Relaxed structures from a DFT study of the etch step (*O)2SiF2 + COF2(g) → (*O)SiF3 + *OCOF (COF2 breaking the Si-O back bond) on α-quartz SiO2(0001) with 9.7 F per nm²

They can include metastable forms, forms that only their symmetry keeps from distorting, and reference structures, such as a clean host or a free molecule. Many lattices were held, and may come from another functional. Learned potentials proposed many of the starting structures, and made any amorphous part.

A slab (1 C, 16 F, 14 H, 71 O and 35 Si atoms), relaxed in r2SCAN+rVV10 with the first 56 atoms held:
137
Lattice="12.8783 0 0 -6.4392 11.153 0 0 0 25" pbc="T T F"
O 4.898 0.035 6
H 0.004 0.703 6.009
O 0.299 1.628 6
H 8.283 2.296 6.009
O 8.578 3.221 6
H 3.683 3.89 6.009
O 3.978 4.815 6
H -0.916 5.483 6.009
O -0.621 6.408 6
H 7.363 7.076 6.009
O 7.658 8.001 6
H 2.764 8.669 6.009
O 3.058 9.595 6
H -1.836 10.263 6.009
H 6.634 0.006 6.192
H 2.035 1.599 6.192
H 10.314 3.192 6.192
H 5.714 4.786 6.192
H 1.115 6.379 6.192
H -3.484 7.972 6.192
H 4.794 9.565 6.192
O 7.541 0.274 6.441
O 2.942 1.867 6.441
O -1.658 3.46 6.441
O 6.621 5.053 6.441
O 2.022 6.647 6.441
O -2.578 8.24 6.441
O 5.701 9.833 6.441
Si 4.106 0.968 7.098
Si -0.493 2.562 7.098
Si 7.786 4.155 7.098
Si 3.187 5.748 7.098
Si -1.413 7.341 7.098
Si 6.866 8.935 7.098
Si 2.267 10.528 7.098
O 9.677 0.513 7.697
O 5.077 2.107 7.697
O 0.478 3.7 7.697
O 8.757 5.293 7.697
O 4.157 6.887 7.697
O -0.442 8.48 7.697
O -5.042 10.073 7.697
O -0.869 1.538 8.291
O 7.41 3.131 8.291
O 2.81 4.724 8.291
O -1.789 6.317 8.291
O 6.49 7.911 8.291
O 1.891 9.504 8.291
O -2.709 11.097 8.291
Si 10.744 0.739 8.89
Si 6.144 2.333 8.89
Si 1.545 3.926 8.89
Si -3.054 5.519 8.89
Si 5.225 7.113 8.89
Si 0.625 8.706 8.89
Si -3.974 10.299 8.89
O 6.645 0.92 9.485
O 2.042 2.514 9.489
O 10.32 4.106 9.484
O 5.721 5.699 9.488
O 1.125 7.295 9.492
O -3.48 8.886 9.489
O 4.803 10.481 9.493
O 10.045 1.576 10.086
O 5.447 3.167 10.088
O 0.847 4.761 10.086
O 9.124 6.354 10.087
O 4.53 7.947 10.089
O -0.079 9.54 10.083
O -4.673 11.134 10.088
Si 1.71 1.478 10.686
Si 9.994 3.072 10.684
Si 5.394 4.664 10.687
Si 0.796 6.256 10.687
Si -3.805 7.851 10.687
Si 4.471 9.443 10.688
Si -0.126 11.037 10.681
O 4.844 0.156 11.286
O 0.244 1.745 11.3
O 8.526 3.337 11.296
O 3.928 4.926 11.302
O -0.672 6.521 11.297
O 7.61 8.121 11.31
O 2.997 9.696 11.289
O 7.396 0.071 11.866
O 2.797 1.67 11.869
O -1.794 3.28 11.859
O 6.483 4.86 11.866
O 1.882 6.444 11.871
O -2.713 8.047 11.863
O 5.555 9.635 11.875
Si 4.112 0.968 12.478
Si -0.496 2.561 12.488
Si 7.793 4.153 12.485
Si 3.188 5.735 12.493
Si -1.405 7.338 12.485
Si 6.864 8.931 12.495
Si 2.271 10.52 12.479
O 9.695 0.497 13.066
O 5.085 2.098 13.093
O 0.486 3.685 13.105
O 8.768 5.285 13.095
O 4.162 6.869 13.104
O -0.428 8.471 13.09
O -5.043 10.064 13.118
O -0.895 1.552 13.674
O 7.413 3.14 13.681
O 2.812 4.719 13.687
O -1.785 6.33 13.684
O 6.485 7.92 13.694
O 1.895 9.514 13.684
O -2.698 11.096 13.67
Si 6.212 2.241 14.236
Si -2.987 5.432 14.241
Si 5.285 7.016 14.248
Si 0.693 8.616 14.237
Si -3.884 10.183 14.227
Si 10.772 0.686 14.254
Si 1.609 3.822 14.251
F 6.775 0.825 14.632
F 2.187 2.408 14.64
F 10.462 4.021 14.643
F 5.86 5.604 14.642
F 1.261 7.203 14.638
F -3.315 8.764 14.598
F 4.887 10.437 14.712
F 10.038 1.344 15.468
F 5.586 2.867 15.526
F 0.999 4.458 15.541
F 9.261 6.062 15.526
F 4.663 7.641 15.54
F 0.061 9.242 15.524
F -4.463 10.782 15.558
O -0.17 1.485 16.45
C 0.254 0.747 17.262
F 6.247 10.69 17.511
F 1.245 0.995 18.085

A slab (1 C, 16 F, 14 H, 71 O and 35 Si atoms), relaxed in r2SCAN+rVV10 with the first 56 atoms held:
137
Lattice="12.8783 0 0 -6.4392 11.153 0 0 0 25" pbc="T T F"
O 4.898 0.035 6
H 0.004 0.703 6.009
O 0.299 1.628 6
H 8.283 2.296 6.009
O 8.578 3.221 6
H 3.683 3.89 6.009
O 3.978 4.815 6
H -0.916 5.483 6.009
O -0.621 6.408 6
H 7.363 7.076 6.009
O 7.658 8.001 6
H 2.764 8.669 6.009
O 3.058 9.595 6
H -1.836 10.263 6.009
H 6.634 0.006 6.192
H 2.035 1.599 6.192
H 10.314 3.192 6.192
H 5.714 4.786 6.192
H 1.115 6.379 6.192
H -3.484 7.972 6.192
H 4.794 9.565 6.192
O 7.541 0.274 6.441
O 2.942 1.867 6.441
O -1.658 3.46 6.441
O 6.621 5.053 6.441
O 2.022 6.647 6.441
O -2.578 8.24 6.441
O 5.701 9.833 6.441
Si 4.106 0.968 7.098
Si -0.493 2.562 7.098
Si 7.786 4.155 7.098
Si 3.187 5.748 7.098
Si -1.413 7.341 7.098
Si 6.866 8.935 7.098
Si 2.267 10.528 7.098
O 9.677 0.513 7.697
O 5.077 2.107 7.697
O 0.478 3.7 7.697
O 8.757 5.293 7.697
O 4.157 6.887 7.697
O -0.442 8.48 7.697
O -5.042 10.073 7.697
O -0.869 1.538 8.291
O 7.41 3.131 8.291
O 2.81 4.724 8.291
O -1.789 6.317 8.291
O 6.49 7.911 8.291
O 1.891 9.504 8.291
O -2.709 11.097 8.291
Si 10.744 0.739 8.89
Si 6.144 2.333 8.89
Si 1.545 3.926 8.89
Si -3.054 5.519 8.89
Si 5.225 7.113 8.89
Si 0.625 8.706 8.89
Si -3.974 10.299 8.89
O 6.668 0.918 9.465
O 2.052 2.524 9.515
O 10.302 4.106 9.485
O 5.717 5.699 9.49
O 1.133 7.301 9.502
O -3.452 8.906 9.509
O 4.839 10.5 9.516
O 10.031 1.575 10.08
O 5.442 3.158 10.087
O 0.824 4.747 10.069
O 9.131 6.396 10.091
O 4.539 7.96 10.09
O -0.122 9.53 10.056
O -4.691 11.138 10.075
Si -0.175 11.03 10.633
Si 1.688 1.472 10.691
Si 9.961 3.071 10.678
Si 5.37 4.656 10.677
Si 0.77 6.237 10.664
Si -3.746 7.89 10.734
Si 4.498 9.454 10.705
O 4.783 0.209 11.166
O -0.71 6.465 11.242
O 0.208 1.743 11.273
O 8.487 3.334 11.275
O 3.889 4.909 11.258
O 3.018 9.769 11.268
O 7.746 8.306 11.45
O 2.736 1.611 11.92
O -1.831 3.289 11.854
O 6.441 4.848 11.872
O 1.821 6.38 11.879
O -2.634 8.043 11.897
O 5.562 9.591 11.922
O 0.853 11.151 11.865
Si 4.097 0.926 12.442
Si -0.558 2.517 12.471
Si 7.755 4.137 12.476
Si 3.123 5.649 12.476
Si -1.363 7.259 12.489
Si 2.211 10.521 12.452
Si 6.816 8.865 12.644
O 9.477 0.607 13.069
O 5.054 2.059 13.085
O 8.733 5.266 13.084
O 4.042 6.785 13.14
O -0.296 8.304 13.094
O 0.42 3.588 13.171
O -2.589 10.936 13.546
O 11.853 1.466 13.587
O 2.785 4.567 13.62
O -1.764 6.207 13.643
O 6.426 7.617 13.571
O 1.956 9.453 13.631
O -5.31 9.946 13.64
O 7.38 3.117 13.667
Si 10.632 0.637 14.19
Si 6.2 2.186 14.214
Si -3.021 5.41 14.228
Si 5.202 6.849 14.247
Si 0.837 8.48 14.219
Si 1.601 3.701 14.256
F 4.581 10.292 14.494
F 6.798 0.768 14.551
F 2.176 2.287 14.648
F 1.463 7.092 14.616
F 10.344 3.992 14.707
F 5.693 5.41 14.652
F -2.37 8.708 14.82
C -5.392 10.171 15.004
Si -2.714 10.234 14.967
F 0.361 0.154 15.24
F 10.118 1.265 15.525
F 5.587 2.752 15.535
F 9.245 6.153 15.462
F 4.662 7.536 15.542
F 0.244 9.084 15.536
F 1.056 4.354 15.568
F 6.824 9.187 15.634
O -4.194 10.322 15.592
F -1.783 10.902 16.024

A slab (1 C, 16 F, 14 H, 71 O and 35 Si atoms), relaxed in r2SCAN+rVV10 with the first 56 atoms held:
137
Lattice="12.8783 0 0 -6.4392 11.153 0 0 0 25" pbc="T T F"
O 4.898 0.035 6
H 0.004 0.703 6.009
O 0.299 1.628 6
H 8.283 2.296 6.009
O 8.578 3.221 6
H 3.683 3.89 6.009
O 3.978 4.815 6
H -0.916 5.483 6.009
O -0.621 6.408 6
H 7.363 7.076 6.009
O 7.658 8.001 6
H 2.764 8.669 6.009
O 3.058 9.595 6
H -1.836 10.263 6.009
H 6.634 0.006 6.192
H 2.035 1.599 6.192
H 10.314 3.192 6.192
H 5.714 4.786 6.192
H 1.115 6.379 6.192
H -3.484 7.972 6.192
H 4.794 9.565 6.192
O 7.541 0.274 6.441
O 2.942 1.867 6.441
O -1.658 3.46 6.441
O 6.621 5.053 6.441
O 2.022 6.647 6.441
O -2.578 8.24 6.441
O 5.701 9.833 6.441
Si 4.106 0.968 7.098
Si -0.493 2.562 7.098
Si 7.786 4.155 7.098
Si 3.187 5.748 7.098
Si -1.413 7.341 7.098
Si 6.866 8.935 7.098
Si 2.267 10.528 7.098
O 9.677 0.513 7.697
O 5.077 2.107 7.697
O 0.478 3.7 7.697
O 8.757 5.293 7.697
O 4.157 6.887 7.697
O -0.442 8.48 7.697
O -5.042 10.073 7.697
O -0.869 1.538 8.291
O 7.41 3.131 8.291
O 2.81 4.724 8.291
O -1.789 6.317 8.291
O 6.49 7.911 8.291
O 1.891 9.504 8.291
O -2.709 11.097 8.291
Si 10.744 0.739 8.89
Si 6.144 2.333 8.89
Si 1.545 3.926 8.89
Si -3.054 5.519 8.89
Si 5.225 7.113 8.89
Si 0.625 8.706 8.89
Si -3.974 10.299 8.89
O 6.662 0.916 9.465
O 2.046 2.524 9.519
O 10.301 4.104 9.48
O 5.716 5.698 9.489
O 1.134 7.299 9.496
O -3.452 8.904 9.505
O 4.842 10.501 9.516
O 10.032 1.576 10.079
O 5.442 3.158 10.086
O 0.822 4.747 10.067
O 9.133 6.395 10.092
O 4.54 7.96 10.089
O -0.122 9.528 10.057
O -4.69 11.137 10.076
Si -0.178 11.028 10.634
Si 1.686 1.471 10.695
Si 9.963 3.072 10.675
Si 5.369 4.656 10.676
Si 0.769 6.239 10.66
Si -3.745 7.89 10.731
Si 4.497 9.454 10.704
O 4.78 0.201 11.174
O -0.711 6.472 11.235
O 0.206 1.735 11.284
O 8.488 3.336 11.274
O 3.887 4.907 11.253
O 3.014 9.768 11.258
O 7.742 8.303 11.441
O -1.827 3.296 11.848
O 7.292 -0.001 11.863
O 2.738 1.613 11.921
O 6.44 4.85 11.871
O 1.821 6.385 11.874
O -2.634 8.049 11.895
O 5.555 9.587 11.927
Si 4.097 0.928 12.446
Si 2.214 10.525 12.443
Si -0.557 2.526 12.474
Si 7.757 4.141 12.473
Si 3.124 5.655 12.469
Si -1.359 7.267 12.483
Si 6.816 8.861 12.638
O 9.485 0.613 13.048
O 5.059 2.062 13.08
O 8.736 5.273 13.076
O 4.048 6.793 13.124
O -0.287 8.309 13.084
O 0.429 3.599 13.16
O 11.843 1.498 13.606
O 2.789 4.582 13.621
O -1.761 6.216 13.637
O 6.432 7.614 13.569
O 1.965 9.461 13.628
O -5.301 9.94 13.627
O -2.595 10.949 13.56
O 7.383 3.124 13.666
Si 10.616 0.665 14.192
Si 6.203 2.192 14.211
Si -3.022 5.425 14.223
Si 5.2 6.854 14.239
Si 0.846 8.485 14.211
Si 1.602 3.718 14.253
F 4.578 10.331 14.523
F 6.8 0.775 14.553
F 1.472 7.097 14.606
F 2.178 2.307 14.654
F 10.34 4.012 14.715
F 5.682 5.414 14.651
F -2.336 8.712 14.816
C -5.39 10.171 14.989
Si -2.709 10.23 14.973
F 0.405 0.18 15.208
F 9.239 6.18 15.447
F 10.067 1.301 15.509
F 5.586 2.761 15.529
F 4.652 7.548 15.527
F 0.253 9.088 15.528
F 1.046 4.374 15.56
F 6.782 9.216 15.616
O -4.194 10.272 15.593
F -1.792 10.903 16.04

A slab (1 C, 16 F, 14 H, 71 O and 35 Si atoms), relaxed in r2SCAN+rVV10 with the first 56 atoms held:
137
Lattice="12.8783 0 0 -6.4392 11.153 0 0 0 25" pbc="T T F"
O 4.898 0.035 6
H 0.004 0.703 6.009
O 0.299 1.628 6
H 8.283 2.296 6.009
O 8.578 3.221 6
H 3.683 3.89 6.009
O 3.978 4.815 6
H -0.916 5.483 6.009
O -0.621 6.408 6
H 7.363 7.076 6.009
O 7.658 8.001 6
H 2.764 8.669 6.009
O 3.058 9.595 6
H -1.836 10.263 6.009
H 6.634 0.006 6.192
H 2.035 1.599 6.192
H 10.314 3.192 6.192
H 5.714 4.786 6.192
H 1.115 6.379 6.192
H -3.484 7.972 6.192
H 4.794 9.565 6.192
O 7.541 0.274 6.441
O 2.942 1.867 6.441
O -1.658 3.46 6.441
O 6.621 5.053 6.441
O 2.022 6.647 6.441
O -2.578 8.24 6.441
O 5.701 9.833 6.441
Si 4.106 0.968 7.098
Si -0.493 2.562 7.098
Si 7.786 4.155 7.098
Si 3.187 5.748 7.098
Si -1.413 7.341 7.098
Si 6.866 8.935 7.098
Si 2.267 10.528 7.098
O 9.677 0.513 7.697
O 5.077 2.107 7.697
O 0.478 3.7 7.697
O 8.757 5.293 7.697
O 4.157 6.887 7.697
O -0.442 8.48 7.697
O -5.042 10.073 7.697
O -0.869 1.538 8.291
O 7.41 3.131 8.291
O 2.81 4.724 8.291
O -1.789 6.317 8.291
O 6.49 7.911 8.291
O 1.891 9.504 8.291
O -2.709 11.097 8.291
Si 10.744 0.739 8.89
Si 6.144 2.333 8.89
Si 1.545 3.926 8.89
Si -3.054 5.519 8.89
Si 5.225 7.113 8.89
Si 0.625 8.706 8.89
Si -3.974 10.299 8.89
O 10.373 4.105 9.439
O 6.602 0.924 9.525
O 2.062 2.532 9.524
O 5.717 5.705 9.502
O 1.102 7.291 9.493
O -3.444 8.886 9.46
O 4.83 10.493 9.502
O 10.017 1.568 10.065
O 5.428 3.176 10.074
O 0.794 4.754 10.058
O 9.136 6.353 10.091
O 4.536 7.952 10.088
O -0.085 9.55 10.086
O -4.646 11.141 10.102
Si 9.988 3.078 10.623
Si 1.747 1.483 10.719
Si 5.37 4.663 10.691
Si 0.727 6.243 10.668
Si -3.773 7.863 10.665
Si 4.483 9.448 10.683
Si -0.141 11.033 10.727
O 8.506 3.426 11.136
O 7.621 8.175 11.213
O 0.271 1.749 11.319
O 3.901 4.94 11.295
O -0.73 6.529 11.289
O 3.013 9.716 11.272
O 4.873 0.152 11.443
O -1.845 3.225 11.839
O 7.418 0.066 11.876
O 2.824 1.657 11.917
O 6.448 4.837 11.885
O 1.798 6.394 11.86
O -2.725 8.059 11.871
O 5.561 9.609 11.892
Si 7.814 4.154 12.398
Si -0.529 2.551 12.476
Si 3.095 5.688 12.483
Si -1.43 7.343 12.508
Si 6.794 8.749 12.46
Si 2.282 10.501 12.483
Si 4.146 1.028 12.602
O 8.77 5.284 13.04
O 9.683 0.482 13.101
O 0.367 3.745 13.088
O -0.428 8.446 13.132
O 5.099 2.223 13.164
O 3.958 6.86 13.165
O 6.404 7.523 13.419
O 7.567 3.024 13.517
O -5.157 9.676 13.457
O 2.748 4.624 13.644
O 1.929 9.448 13.647
O -0.883 1.532 13.674
O -1.808 6.32 13.696
O 3.787 0.112 13.886
Si 6.325 2.304 14.222
Si 1.49 3.836 14.234
Si -3 5.385 14.209
Si 5.167 6.894 14.214
Si 0.752 8.533 14.228
Si 10.798 0.642 14.251
F 10.465 3.962 14.545
F 1.309 7.093 14.541
C -4.665 9.055 14.543
F 6.725 0.832 14.632
F 1.951 2.383 14.627
F 5.586 5.453 14.669
O -3.564 8.634 14.673
F 4.918 10.385 14.664
Si 3.62 0.191 15.485
F 10.165 1.289 15.526
F 6.015 3.085 15.533
F 0.915 4.501 15.524
F 9.221 5.915 15.523
F 4.758 7.702 15.484
F 7.3 8.972 15.499
F 0.254 9.115 15.585
F 2.113 0.029 15.888
F 4.104 1.577 16.028
F -1.988 10.255 16.223

A slab (1 C, 16 F, 14 H, 71 O and 35 Si atoms), relaxed in r2SCAN+rVV10 with the first 56 atoms held:
137
Lattice="12.8783 0 0 -6.4392 11.153 0 0 0 25" pbc="T T F"
O 4.898 0.035 6
H 0.004 0.703 6.009
O 0.299 1.628 6
H 8.283 2.296 6.009
O 8.578 3.221 6
H 3.683 3.89 6.009
O 3.978 4.815 6
H -0.916 5.483 6.009
O -0.621 6.408 6
H 7.363 7.076 6.009
O 7.658 8.001 6
H 2.764 8.669 6.009
O 3.058 9.595 6
H -1.836 10.263 6.009
H 6.634 0.006 6.192
H 2.035 1.599 6.192
H 10.314 3.192 6.192
H 5.714 4.786 6.192
H 1.115 6.379 6.192
H -3.484 7.972 6.192
H 4.794 9.565 6.192
O 7.541 0.274 6.441
O 2.942 1.867 6.441
O -1.658 3.46 6.441
O 6.621 5.053 6.441
O 2.022 6.647 6.441
O -2.578 8.24 6.441
O 5.701 9.833 6.441
Si 4.106 0.968 7.098
Si -0.493 2.562 7.098
Si 7.786 4.155 7.098
Si 3.187 5.748 7.098
Si -1.413 7.341 7.098
Si 6.866 8.935 7.098
Si 2.267 10.528 7.098
O 9.677 0.513 7.697
O 5.077 2.107 7.697
O 0.478 3.7 7.697
O 8.757 5.293 7.697
O 4.157 6.887 7.697
O -0.442 8.48 7.697
O -5.042 10.073 7.697
O -0.869 1.538 8.291
O 7.41 3.131 8.291
O 2.81 4.724 8.291
O -1.789 6.317 8.291
O 6.49 7.911 8.291
O 1.891 9.504 8.291
O -2.709 11.097 8.291
Si 10.744 0.739 8.89
Si 6.144 2.333 8.89
Si 1.545 3.926 8.89
Si -3.054 5.519 8.89
Si 5.225 7.113 8.89
Si 0.625 8.706 8.89
Si -3.974 10.299 8.89
O 6.647 0.921 9.486
O 2.044 2.515 9.49
O 10.326 4.107 9.486
O 5.722 5.7 9.488
O 1.12 7.294 9.491
O -3.478 8.887 9.489
O 4.802 10.48 9.488
O 10.046 1.574 10.087
O 5.445 3.166 10.087
O 0.842 4.761 10.085
O 9.126 6.353 10.087
O 4.52 7.945 10.083
O -0.075 9.543 10.085
O -4.669 11.136 10.088
Si 1.719 1.479 10.689
Si 9.994 3.072 10.683
Si 5.392 4.663 10.684
Si 0.79 6.257 10.687
Si -3.81 7.849 10.685
Si 4.465 9.442 10.682
Si -0.125 11.04 10.684
O 4.849 0.163 11.293
O 0.252 1.744 11.303
O 8.526 3.342 11.289
O 3.924 4.928 11.295
O -0.677 6.527 11.301
O 7.596 8.111 11.288
O 2.997 9.709 11.288
O 7.398 0.077 11.868
O 2.808 1.679 11.868
O -1.797 3.263 11.866
O 6.478 4.857 11.866
O 1.877 6.444 11.868
O -2.728 8.043 11.873
O 5.548 9.628 11.868
Si 4.111 0.962 12.491
Si -0.49 2.557 12.489
Si 7.788 4.149 12.482
Si 3.188 5.74 12.486
Si -1.415 7.34 12.49
Si 6.859 8.92 12.479
Si 2.267 10.519 12.484
O 9.685 0.496 13.094
O 5.081 2.081 13.133
O 0.482 3.689 13.104
O 8.761 5.284 13.093
O 4.16 6.873 13.097
O -0.444 8.474 13.102
O -5.047 10.055 13.085
O -0.87 1.542 13.684
O 7.417 3.127 13.67
O 2.814 4.724 13.683
O -1.794 6.327 13.688
O 6.49 7.905 13.678
O 1.893 9.5 13.676
O -2.723 11.077 13.657
Si 10.807 0.642 14.239
Si 1.614 3.827 14.242
Si -2.996 5.427 14.24
Si 5.288 7.011 14.238
Si 0.69 8.607 14.24
Si -3.929 10.207 14.232
Si 6.227 2.229 14.257
F 6.822 0.824 14.64
F 2.18 2.408 14.629
F 10.452 4.012 14.634
F 5.854 5.596 14.631
F 1.254 7.185 14.617
F 4.94 10.382 14.635
F -3.385 8.799 14.674
F 10.184 1.266 15.53
F 5.641 2.892 15.547
F 1.002 4.443 15.542
F 9.255 6.049 15.53
F 4.67 7.638 15.531
F 0.087 9.224 15.542
F -4.588 10.867 15.496
O 4.496 0.351 16.481
C 3.735 0.8 17.258
F 3.345 2.052 17.327
F 3.129 0.134 18.214

A slab (1 C, 16 F, 14 H, 71 O and 35 Si atoms), relaxed in r2SCAN+rVV10 with the first 56 atoms held:
137
Lattice="12.8783 0 0 -6.4392 11.153 0 0 0 25" pbc="T T F"
O 4.898 0.035 6
H 0.004 0.703 6.009
O 0.299 1.628 6
H 8.283 2.296 6.009
O 8.578 3.221 6
H 3.683 3.89 6.009
O 3.978 4.815 6
H -0.916 5.483 6.009
O -0.621 6.408 6
H 7.363 7.076 6.009
O 7.658 8.001 6
H 2.764 8.669 6.009
O 3.058 9.595 6
H -1.836 10.263 6.009
H 6.634 0.006 6.192
H 2.035 1.599 6.192
H 10.314 3.192 6.192
H 5.714 4.786 6.192
H 1.115 6.379 6.192
H -3.484 7.972 6.192
H 4.794 9.565 6.192
O 7.541 0.274 6.441
O 2.942 1.867 6.441
O -1.658 3.46 6.441
O 6.621 5.053 6.441
O 2.022 6.647 6.441
O -2.578 8.24 6.441
O 5.701 9.833 6.441
Si 4.106 0.968 7.098
Si -0.493 2.562 7.098
Si 7.786 4.155 7.098
Si 3.187 5.748 7.098
Si -1.413 7.341 7.098
Si 6.866 8.935 7.098
Si 2.267 10.528 7.098
O 9.677 0.513 7.697
O 5.077 2.107 7.697
O 0.478 3.7 7.697
O 8.757 5.293 7.697
O 4.157 6.887 7.697
O -0.442 8.48 7.697
O -5.042 10.073 7.697
O -0.869 1.538 8.291
O 7.41 3.131 8.291
O 2.81 4.724 8.291
O -1.789 6.317 8.291
O 6.49 7.911 8.291
O 1.891 9.504 8.291
O -2.709 11.097 8.291
Si 10.744 0.739 8.89
Si 6.144 2.333 8.89
Si 1.545 3.926 8.89
Si -3.054 5.519 8.89
Si 5.225 7.113 8.89
Si 0.625 8.706 8.89
Si -3.974 10.299 8.89
O 6.643 0.921 9.488
O 2.041 2.513 9.488
O 10.32 4.107 9.49
O 5.722 5.7 9.489
O 1.122 7.294 9.49
O -3.47 8.887 9.483
O 4.801 10.48 9.488
O 10.043 1.574 10.086
O 5.445 3.168 10.086
O 0.846 4.761 10.086
O 9.125 6.356 10.085
O 4.526 7.947 10.087
O -0.075 9.541 10.085
O -4.673 11.133 10.087
Si 1.712 1.477 10.685
Si 9.99 3.07 10.686
Si 5.393 4.664 10.686
Si 0.792 6.256 10.686
Si -3.802 7.853 10.681
Si 4.473 9.444 10.686
Si -0.127 11.037 10.684
O 4.844 0.153 11.293
O 0.244 1.741 11.297
O 8.521 3.335 11.297
O 3.925 4.931 11.299
O -0.676 6.52 11.296
O 7.608 8.129 11.286
O 3.006 9.71 11.3
O 7.398 0.076 11.867
O 2.799 1.672 11.867
O -1.802 3.261 11.868
O 6.479 4.859 11.868
O 1.878 6.447 11.87
O -2.719 8.044 11.866
O 5.561 9.641 11.865
Si 4.11 0.967 12.484
Si -0.492 2.556 12.487
Si 7.789 4.152 12.487
Si 3.186 5.739 12.49
Si -1.41 7.337 12.486
Si 6.872 8.934 12.48
Si 2.269 10.525 12.488
O 9.681 0.506 13.098
O 5.086 2.099 13.091
O 0.483 3.689 13.095
O 8.766 5.285 13.091
O 4.156 6.874 13.105
O -0.432 8.47 13.089
O -5.037 10.062 13.105
O -0.868 1.541 13.684
O 7.409 3.141 13.685
O 2.81 4.723 13.684
O -1.789 6.326 13.684
O 6.495 7.903 13.661
O 1.891 9.512 13.685
O -2.706 11.104 13.679
Si 10.809 0.642 14.24
Si 6.206 2.244 14.24
Si 1.605 3.831 14.242
Si -2.994 5.432 14.241
Si 5.296 7.015 14.232
Si 0.687 8.615 14.239
Si -3.905 10.206 14.242
F 6.774 0.829 14.635
F 2.168 2.415 14.639
F 10.45 4.017 14.64
F 5.856 5.604 14.642
F 1.256 7.201 14.637
F -3.331 8.793 14.633
F 4.937 10.375 14.621
F 10.194 1.256 15.539
F 5.575 2.87 15.526
F 0.979 4.462 15.528
F 9.254 6.064 15.524
F 4.686 7.661 15.525
F 0.056 9.244 15.524
F -4.518 10.837 15.536
F 7.319 8.208 16.513
F 6.086 9.767 17.274
C 6.497 8.539 17.499
O 6.204 7.856 18.405

A slab (1 C, 16 F, 14 H, 71 O and 35 Si atoms), relaxed in r2SCAN+rVV10 with the first 56 atoms held:
137
Lattice="12.8783 0 0 -6.4392 11.153 0 0 0 25" pbc="T T F"
O 4.898 0.035 6
H 0.004 0.703 6.009
O 0.299 1.628 6
H 8.283 2.296 6.009
O 8.578 3.221 6
H 3.683 3.89 6.009
O 3.978 4.815 6
H -0.916 5.483 6.009
O -0.621 6.408 6
H 7.363 7.076 6.009
O 7.658 8.001 6
H 2.764 8.669 6.009
O 3.058 9.595 6
H -1.836 10.263 6.009
H 6.634 0.006 6.192
H 2.035 1.599 6.192
H 10.314 3.192 6.192
H 5.714 4.786 6.192
H 1.115 6.379 6.192
H -3.484 7.972 6.192
H 4.794 9.565 6.192
O 7.541 0.274 6.441
O 2.942 1.867 6.441
O -1.658 3.46 6.441
O 6.621 5.053 6.441
O 2.022 6.647 6.441
O -2.578 8.24 6.441
O 5.701 9.833 6.441
Si 4.106 0.968 7.098
Si -0.493 2.562 7.098
Si 7.786 4.155 7.098
Si 3.187 5.748 7.098
Si -1.413 7.341 7.098
Si 6.866 8.935 7.098
Si 2.267 10.528 7.098
O 9.677 0.513 7.697
O 5.077 2.107 7.697
O 0.478 3.7 7.697
O 8.757 5.293 7.697
O 4.157 6.887 7.697
O -0.442 8.48 7.697
O -5.042 10.073 7.697
O -0.869 1.538 8.291
O 7.41 3.131 8.291
O 2.81 4.724 8.291
O -1.789 6.317 8.291
O 6.49 7.911 8.291
O 1.891 9.504 8.291
O -2.709 11.097 8.291
Si 10.744 0.739 8.89
Si 6.144 2.333 8.89
Si 1.545 3.926 8.89
Si -3.054 5.519 8.89
Si 5.225 7.113 8.89
Si 0.625 8.706 8.89
Si -3.974 10.299 8.89
O 6.641 0.92 9.486
O 2.042 2.513 9.488
O 10.321 4.107 9.489
O 5.722 5.699 9.486
O 1.122 7.293 9.488
O -3.477 8.886 9.487
O 4.802 10.481 9.49
O 10.045 1.574 10.087
O 5.447 3.167 10.087
O 0.846 4.761 10.086
O 9.126 6.355 10.087
O 4.525 7.946 10.086
O -0.075 9.541 10.086
O -4.671 11.134 10.087
Si 1.715 1.478 10.687
Si 9.994 3.071 10.687
Si 5.395 4.665 10.684
Si 0.795 6.257 10.686
Si -3.805 7.851 10.685
Si 4.475 9.443 10.686
Si -0.125 11.037 10.685
O 4.849 0.152 11.3
O 0.248 1.741 11.302
O 8.528 3.336 11.302
O 3.928 4.93 11.299
O -0.672 6.522 11.3
O 7.606 8.115 11.298
O 3.007 9.707 11.298
O 7.404 0.079 11.862
O 2.805 1.676 11.866
O -1.794 3.266 11.865
O 6.484 4.862 11.863
O 1.883 6.45 11.866
O -2.717 8.046 11.865
O 5.562 9.636 11.867
Si 4.112 0.968 12.488
Si -0.487 2.559 12.489
Si 7.793 4.159 12.486
Si 3.193 5.747 12.486
Si -1.407 7.343 12.487
Si 6.871 8.931 12.487
Si 2.273 10.527 12.485
O 9.689 0.508 13.088
O 5.09 2.099 13.1
O 0.492 3.692 13.092
O 8.769 5.293 13.09
O 4.168 6.881 13.091
O -0.429 8.476 13.09
O -5.03 10.064 13.092
O -0.868 1.551 13.688
O 7.411 3.154 13.689
O 2.817 4.736 13.686
O -1.785 6.334 13.687
O 6.495 7.918 13.685
O 1.894 9.517 13.684
O -2.709 11.109 13.683
Si 10.805 0.653 14.242
Si 6.224 2.232 14.234
Si 1.611 3.84 14.241
Si -2.99 5.438 14.24
Si 5.29 7.022 14.239
Si 0.692 8.619 14.239
Si -3.911 10.212 14.242
F 6.806 0.818 14.608
F 2.181 2.428 14.641
F 10.455 4.023 14.636
F 5.854 5.604 14.632
F 1.261 7.203 14.629
F -3.339 8.8 14.641
F 4.935 10.392 14.635
F 10.173 1.28 15.526
F 5.599 2.828 15.544
F 0.983 4.469 15.526
F 9.257 6.065 15.526
F 4.663 7.646 15.528
F 0.061 9.239 15.528
F -4.547 10.837 15.526
F 4.637 0.25 16.582
C 5.3 0.851 17.558
O 6.45 0.764 17.764
F 4.429 1.554 18.248
